Relaxed structures: Pnma CuSbS2(001) on I4/mmm K2HgO2(001)

2 cells of CuSbS2(001) on 3 of K2HgO2(001), with [010] along [010]; the film is strained by +2.3% and −4.3% in the plane and +0.1% along its normal. The learned potential PET-MAD placed the film on the substrate, for up to three pairs of terminations. DFT then relaxed up to 6 Å on each side of the interface, with the rest of the substrate held and the rest of the film rigid, and the same atoms of each slab alone.

The interface (16 Cu, 9 Hg, 18 K, 18 O, 32 S and 16 Sb atoms), relaxed in r2SCAN+rVV10:
109
Lattice="3.856 0 0 0 11.5679 0 0 0 61.44" pbc="T T F"
K 1.935 1.931 6.682
K 1.935 5.787 6.682
K 1.935 9.643 6.682
O 0.008 0.003 7.103
O 0.008 3.859 7.103
O 0.008 7.715 7.103
Hg 0.004 0.003 9.078
Hg 0.004 3.859 9.078
Hg 0.004 7.715 9.078
O 3.851 -0.001 11.048
O 3.851 3.855 11.048
O 3.851 7.711 11.048
K 1.928 1.928 11.434
K 1.928 5.784 11.434
K 1.928 9.64 11.434
K 0 0 13.673
K 0 3.856 13.673
K 0 7.712 13.673
O 1.928 1.928 14.064
O 1.928 5.784 14.064
O 1.928 9.64 14.064
Hg 1.928 1.928 16.05
Hg 1.928 5.784 16.05
Hg 1.928 9.64 16.05
O 1.928 1.928 18.037
O 1.928 5.784 18.037
O 1.928 9.64 18.037
K 0 0 18.428
K 0 3.856 18.428
K 0 7.712 18.428
K 1.928 1.928 20.667
K 1.928 5.784 20.667
K 1.928 9.64 20.667
O 0.001 0.023 20.96
O 0.001 7.697 20.966
O 0 3.856 21.354
Hg 3.849 7.737 22.932
Hg 3.851 11.537 22.927
Hg 3.849 3.819 23.319
O 3.841 7.736 24.886
O 3.844 11.501 24.879
O 3.841 3.787 25.33
K 1.913 5.953 25.356
K 1.915 1.742 25.482
K 1.917 9.612 25.489
Cu 3.841 3.958 27.299
S 3.843 0.346 27.78
S 3.842 6.203 27.881
S 1.914 3.329 28.509
Cu 3.84 9.856 28.562
S 1.913 8.927 28.974
Sb 1.916 1.059 29.335
Sb 1.913 6.53 29.506
Sb 3.839 4.114 31.373
Sb 3.839 9.925 31.386
S 3.844 1.759 31.848
S 3.843 7.548 31.863
Cu 1.917 1.132 32.913
Cu 1.917 6.916 32.913
S 1.911 4.661 33.005
S 1.911 10.445 33.005
S 1.913 1.767 35.114
S 1.913 7.551 35.114
Cu 1.916 4.024 35.202
Cu 1.916 9.808 35.202
S 3.842 4.673 36.271
S 3.842 10.457 36.271
Sb 3.844 1.28 36.753
Sb 3.844 7.064 36.753
Sb 1.92 3.751 38.586
Sb 1.92 9.535 38.586
S 1.911 0.358 39.064
S 1.911 6.142 39.064
Cu 3.839 1.011 40.132
Cu 3.839 6.795 40.132
S 3.845 3.266 40.222
S 3.845 9.05 40.222
S 3.842 0.373 42.327
S 3.842 6.157 42.327
Cu 3.84 3.9 42.42
Cu 3.84 9.684 42.42
S 1.914 3.253 43.488
S 1.914 9.037 43.488
Sb 1.91 0.86 43.964
Sb 1.91 6.644 43.964
Sb 3.836 4.176 45.791
Sb 3.836 9.96 45.791
S 3.845 1.785 46.271
S 3.845 7.569 46.271
Cu 1.917 1.132 47.338
Cu 1.917 6.916 47.338
S 1.911 4.661 47.43
S 1.911 10.445 47.43
S 1.913 1.767 49.539
S 1.913 7.551 49.539
Cu 1.916 4.024 49.626
Cu 1.916 9.808 49.626
S 3.843 4.638 50.685
S 3.843 10.422 50.685
Sb 3.841 1.234 51.136
Sb 3.841 7.018 51.136
Sb 1.919 3.705 53.151
Sb 1.919 9.489 53.151
S 1.915 0.293 53.634
S 1.915 6.077 53.634
Cu 3.844 1.19 54.142
Cu 3.844 6.974 54.142
S 3.845 3.296 54.791
S 3.845 9.08 54.791

The strained slab of Pnma CuSbS2(001) alone (16 Cu, 32 S and 16 Sb atoms), relaxed in r2SCAN+rVV10:
64
Lattice="3.856 0 0 0 11.5679 0 0 0 40.32" pbc="T T F"
S 3.845 0.48 6.615
S 3.844 6.263 6.614
Cu 3.843 4.145 7.258
Cu 3.843 9.93 7.259
S 1.915 3.268 7.797
S 1.915 9.052 7.796
Sb 1.917 0.886 8.253
Sb 1.916 6.67 8.252
Sb 3.84 4.156 10.285
Sb 3.84 9.94 10.285
S 3.844 1.776 10.713
S 3.844 7.56 10.713
Cu 1.917 1.167 11.802
Cu 1.917 6.95 11.802
S 1.912 4.695 11.894
S 1.912 10.479 11.894
S 1.914 1.801 14.003
S 1.914 7.585 14.003
Cu 1.917 4.059 14.09
Cu 1.917 9.843 14.09
S 3.843 4.707 15.16
S 3.843 10.491 15.16
Sb 3.844 1.314 15.642
Sb 3.844 7.098 15.642
Sb 1.921 3.785 17.474
Sb 1.921 9.569 17.474
S 1.911 0.392 17.953
S 1.911 6.176 17.953
Cu 3.839 1.046 19.021
Cu 3.839 6.829 19.021
S 3.845 3.3 19.111
S 3.845 9.084 19.111
S 3.843 0.408 21.215
S 3.843 6.192 21.215
Cu 3.841 3.934 21.309
Cu 3.841 9.718 21.309
S 1.915 3.287 22.376
S 1.915 9.071 22.376
Sb 1.911 0.894 22.853
Sb 1.911 6.678 22.853
Sb 3.837 4.21 24.679
Sb 3.837 9.994 24.679
S 3.846 1.819 25.16
S 3.846 7.603 25.16
Cu 1.917 1.167 26.226
Cu 1.917 6.95 26.226
S 1.912 4.695 26.319
S 1.912 10.479 26.319
S 1.914 1.801 28.427
S 1.914 7.585 28.427
Cu 1.917 4.059 28.515
Cu 1.917 9.843 28.515
S 3.843 4.672 29.574
S 3.843 10.456 29.574
Sb 3.842 1.268 30.025
Sb 3.842 7.052 30.025
Sb 1.92 3.739 32.039
Sb 1.92 9.523 32.039
S 1.916 0.327 32.522
S 1.916 6.111 32.522
Cu 3.845 1.224 33.031
Cu 3.845 7.008 33.031
S 3.846 3.33 33.68
S 3.846 9.114 33.68

The interface (16 Cu, 9 Hg, 18 K, 18 O, 32 S and 16 Sb atoms), relaxed in r2SCAN+rVV10:
109
Lattice="3.856 0 0 0 11.5679 0 0 0 61.44" pbc="T T F"
K 1.935 1.931 6.692
K 1.935 5.787 6.692
K 1.935 9.643 6.692
O 0.008 0.003 7.113
O 0.008 3.859 7.113
O 0.008 7.715 7.113
Hg 0.004 0.003 9.087
Hg 0.004 3.859 9.087
Hg 0.004 7.715 9.087
O 3.851 -0.001 11.058
O 3.851 3.855 11.058
O 3.851 7.711 11.058
K 1.928 1.928 11.443
K 1.928 5.784 11.443
K 1.928 9.64 11.443
K 0 0 13.683
K 0 3.856 13.683
K 0 7.712 13.683
O 1.928 1.928 14.074
O 1.928 5.784 14.074
O 1.928 9.64 14.074
Hg 1.928 1.928 16.06
Hg 1.928 5.784 16.06
Hg 1.928 9.64 16.06
O 1.928 1.928 18.046
O 1.928 5.784 18.046
O 1.928 9.64 18.046
K 0 0 18.437
K 0 3.856 18.437
K 0 7.712 18.437
K 1.928 1.928 20.677
K 1.928 5.784 20.677
K 1.928 9.64 20.677
O 0.001 7.687 20.941
O 0.001 0.031 20.967
O 0 3.86 21.397
Hg 3.847 7.673 22.905
Hg 3.847 11.566 22.932
Hg 3.852 3.869 23.38
O 3.837 7.707 24.853
O 3.837 11.48 24.883
K 1.91 9.578 25.136
O 3.847 3.819 25.404
K 1.91 6.032 25.627
K 1.909 1.522 25.747
Sb 3.831 3.705 27.772
Sb 3.832 9.566 28.093
S 3.833 6.069 28.256
S 3.83 0.328 28.462
Cu 1.905 6.61 29.366
Cu 1.902 1.004 29.483
S 1.901 3.231 29.484
S 1.904 8.851 29.608
S 1.897 0.296 31.64
S 1.898 6.078 31.626
Cu 1.899 3.813 31.692
Cu 1.899 9.605 31.728
S 3.827 3.177 32.799
S 3.827 8.961 32.799
Sb 3.824 0.784 33.275
Sb 3.824 6.568 33.275
Sb 1.893 4.1 35.102
Sb 1.893 9.884 35.102
S 1.903 1.709 35.582
S 1.903 7.493 35.582
Cu 3.83 1.056 36.649
Cu 3.83 6.84 36.649
S 3.825 4.585 36.741
S 3.825 10.369 36.741
S 3.827 1.691 38.85
S 3.827 7.475 38.85
Cu 3.83 3.948 38.937
Cu 3.83 9.732 38.937
S 1.9 4.597 40.007
S 1.9 10.381 40.007
Sb 1.901 1.204 40.489
Sb 1.901 6.988 40.489
Sb 3.833 3.675 42.321
Sb 3.833 9.459 42.321
S 3.824 0.282 42.8
S 3.824 6.066 42.8
Cu 1.896 0.935 43.868
Cu 1.896 6.719 43.868
S 1.902 3.19 43.958
S 1.902 8.974 43.958
S 1.899 0.297 46.063
S 1.899 6.081 46.063
Cu 1.898 3.824 46.156
Cu 1.898 9.608 46.156
S 3.827 3.177 47.223
S 3.827 8.961 47.223
Sb 3.824 0.784 47.7
Sb 3.824 6.568 47.7
Sb 1.893 4.1 49.526
Sb 1.893 9.884 49.526
S 1.903 1.709 50.007
S 1.903 7.493 50.007
Cu 3.83 1.06 51.047
Cu 3.83 6.843 51.047
S 3.823 4.584 51.149
S 3.823 10.368 51.149
S 3.826 1.729 53.225
S 3.826 7.513 53.225
Cu 3.844 3.975 53.35
Cu 3.844 9.759 53.35
S 1.911 4.568 54.402
S 1.911 10.352 54.402
Sb 1.9 1.108 54.792
Sb 1.9 6.892 54.792

The strained slab of Pnma CuSbS2(001) alone (16 Cu, 32 S and 16 Sb atoms), relaxed in r2SCAN+rVV10:
64
Lattice="3.856 0 0 0 11.5679 0 0 0 40.32" pbc="T T F"
Sb 3.827 3.76 6.735
Sb 3.828 9.544 6.736
S 3.827 0.295 7.154
S 3.827 6.078 7.154
Cu 1.899 0.88 8.197
Cu 1.899 6.664 8.197
S 1.9 3.121 8.294
S 1.9 8.904 8.294
S 1.895 0.28 10.395
S 1.895 6.064 10.395
Cu 1.897 3.802 10.467
Cu 1.897 9.586 10.467
S 3.825 3.158 11.554
S 3.825 8.942 11.554
Sb 3.821 0.766 12.03
Sb 3.821 6.55 12.03
Sb 1.891 4.082 13.857
Sb 1.891 9.866 13.857
S 1.9 1.69 14.337
S 1.9 7.474 14.337
Cu 3.827 1.038 15.404
Cu 3.827 6.822 15.404
S 3.822 4.567 15.496
S 3.822 10.351 15.496
S 3.824 1.673 17.605
S 3.824 7.457 17.605
Cu 3.827 3.93 17.692
Cu 3.827 9.714 17.692
S 1.897 4.579 18.762
S 1.897 10.363 18.762
Sb 1.898 1.186 19.244
Sb 1.898 6.97 19.244
Sb 3.831 3.657 21.076
Sb 3.831 9.441 21.076
S 3.822 0.264 21.555
S 3.822 6.048 21.555
Cu 1.894 0.917 22.623
Cu 1.894 6.701 22.623
S 1.899 3.172 22.713
S 1.899 8.956 22.713
S 1.897 0.279 24.818
S 1.897 6.063 24.818
Cu 1.895 3.805 24.911
Cu 1.895 9.589 24.911
S 3.825 3.158 25.978
S 3.825 8.942 25.978
Sb 3.821 0.766 26.455
Sb 3.821 6.55 26.455
Sb 1.891 4.082 28.281
Sb 1.891 9.866 28.281
S 1.9 1.69 28.762
S 1.9 7.474 28.762
Cu 3.827 1.041 29.802
Cu 3.827 6.825 29.802
S 3.82 4.566 29.904
S 3.82 10.349 29.904
S 3.823 1.711 31.981
S 3.823 7.495 31.981
Cu 3.841 3.957 32.105
Cu 3.841 9.741 32.105
S 1.908 4.549 33.157
S 1.908 10.333 33.157
Sb 1.898 1.09 33.547
Sb 1.898 6.874 33.547
